Relaxed structures: P2/c YTaO4(11-1) on P21/c HfO2(11-1)

1 cell of YTaO4(11-1) on 1 of HfO2(11-1), with [101] along [101]; the film is strained by −2.5% and −3.2% in the plane and +2.7% along its normal. The learned potential PET-MAD placed the film on the substrate, for up to three pairs of terminations. DFT then relaxed up to 6 Å on each side of the interface, with the rest of the substrate held and the rest of the film rigid, and the same atoms of each slab alone.

The strained slab of P2/c YTaO4(11-1) alone (48 O, 12 Ta and 12 Y atoms), relaxed in r2SCAN+rVV10:
72
Lattice="6.7011 0 0 3.2166 6.506 0 0 0 32" pbc="T T F"
O 6.965 2.934 6.773
O 4.821 0.169 6.999
O 3.343 2.53 7.09
O 5.309 6.253 7.443
Y 6.776 0.611 7.887
Ta 8.349 3.57 7.86
Y 5.087 4.001 7.928
O 3.038 4.905 7.895
Ta 3.503 0.872 8.02
O 1.712 2.011 8.939
O 7.092 4.517 8.879
O 5.176 1.945 8.978
O 3.525 0.437 10.021
O 6.814 0.234 10.193
O 4.742 4.418 10.2
Ta 5.168 1.432 10.916
O 2.12 3.946 10.884
Y 6.785 4.871 11.099
Y 1.847 1.712 11.21
Ta 3.453 5.143 11.341
O 6.516 2.628 11.371
O 3.879 2.201 12.027
O 8.501 6.319 12.06
O 5.119 6.162 12.229
O 3.521 4.664 13.294
O 1.553 2.154 13.495
O 6.842 4.533 13.455
O 5.603 1.726 14.144
Ta 5.173 5.702 14.181
Y 3.578 2.622 14.34
Y 8.547 6.007 14.423
O 3.305 0.396 14.619
Ta 6.952 2.927 14.581
O 5.283 4.095 15.308
O 3.871 6.475 15.268
O 8.604 3.965 15.469
O 7.006 2.467 16.534
O 3.625 2.336 16.695
O 8.254 6.463 16.735
Ta 1.956 3.505 17.422
O 5.603 6.035 17.385
Y 0.361 0.424 17.581
Y 5.33 3.81 17.663
Ta 3.735 0.73 17.822
O 3.305 4.705 17.86
O 2.067 1.898 18.549
O 7.356 4.278 18.509
O 5.387 1.768 18.71
O 3.789 0.27 19.775
O 0.408 0.139 19.936
O 5.037 4.266 19.976
O 2.401 3.818 20.627
Ta 5.455 1.309 20.664
Y 7.065 4.733 20.798
Y 2.122 1.575 20.909
O 6.787 2.504 21.112
Ta 3.741 5.021 21.082
O 4.165 2.032 21.798
O 8.798 6.221 21.8
O 5.377 6.016 21.987
O 3.73 4.51 23.019
O 1.818 1.935 23.127
O 7.198 4.446 23.066
Ta 5.406 5.585 23.993
O 5.871 1.551 24.102
Y 3.826 2.455 24.069
Ta 7.261 2.885 24.139
Y 8.837 5.854 24.107
O 3.598 0.208 24.566
O 5.559 3.92 24.912
O 4.081 6.277 25.013
O 1.935 3.517 25.239
